Relaxed point defects in Zr3N4 (I-43d)

Each is one defect in a periodic cell, named by the atoms that it adds and removes. Nearby atoms may have rearranged, and its site needn't be the most stable one. Unless it was free, the lattice is the bulk crystal's, which may come from another functional.

One interstitial Ga atom (GaN40Zr30), relaxed in r2SCAN with the lattice free:
71
Lattice="6.9833 -0.0708 -6.6714 0.0724 -6.9996 -6.6698 -3.5208 3.5323 -10.001" pbc="T T T"
Zr 3.526 -1.785 -20.715
N 4.087 -4.053 -20.403
Zr 2.037 -3.963 -19.934
N 2.171 -2.137 -18.743
Zr 4.665 -3.599 -18.314
Zr 2.341 0.034 -18.283
N -0.338 -3.137 -17.089
N 0.387 -0.37 -17.054
Zr 1.9 -2.912 -16.729
N 4.018 -3.148 -16.27
N 3.068 -0.474 -16.293
N -3.041 -3.094 -16.246
Zr 3.603 -5.325 -15.795
Zr 3.513 1.69 -15.787
N 5.703 -5.675 -15.359
N 1.45 -4.89 -15.412
N 1.398 2.104 -15.346
Zr 1.222 -0.342 -15.11
Zr -0.95 -3.481 -14.998
N 1.484 -2.313 -14.603
N -1.219 -1.392 -14.605
Ga -0.011 1.731 -14.154
Zr 3.663 -1.858 -14.07
N 3.171 0.283 -13.761
N 3.977 -3.954 -13.687
Zr 1.765 -4.223 -13.398
Zr 5.336 -6.253 -13.291
Zr -2.017 0.482 -13.238
N 0.412 0.336 -12.976
N -0.444 3.155 -12.974
N -0.35 -3.898 -12.906
Zr 0.053 -1.745 -12.487
N 2.155 -2.106 -12.066
N -2.134 -1.386 -12.093
N 4.858 -1.399 -12.095
Zr 2.55 0.048 -11.707
Zr 4.54 -3.609 -11.588
N 4.834 -5.679 -11.269
N -2.226 1.305 -11.264
N 2.146 2.193 -11.28
N 2.143 -4.745 -11.233
N 4.795 1.238 -11.239
Zr -0.07 1.741 -10.892
Zr 0.006 -5.212 -10.773
N -0.347 -3.067 -10.386
N 6.446 -3.07 -10.375
N 0.371 -0.38 -10.441
Zr 1.823 -2.675 -10.017
Zr 5.208 -0.852 -10.02
Zr -1.772 -0.802 -10.009
N 3.054 -0.443 -9.612
N 3.889 -3.136 -9.549
Zr 3.463 -5.291 -9.085
N -1.317 1.315 -8.764
N 1.373 -4.879 -8.669
Zr 0.917 -0.004 -8.369
Zr -0.839 -3.482 -8.307
N 1.353 -2.159 -7.924
N -1.264 -1.316 -7.933
N 5.622 -1.338 -7.903
Zr 3.456 -1.741 -7.453
N 3.083 0.388 -7.058
Zr -1.732 0.82 -6.671
Zr 1.764 -4.315 -6.599
N 0.426 0.444 -6.26
N -0.33 -3.9 -6.219
Zr -0.016 -1.73 -5.806
N 2.076 -2.125 -5.334
Zr 2.323 0.281 -5.095
N 0.311 -0.31 -3.718
Zr 0.882 -0.058 -1.66
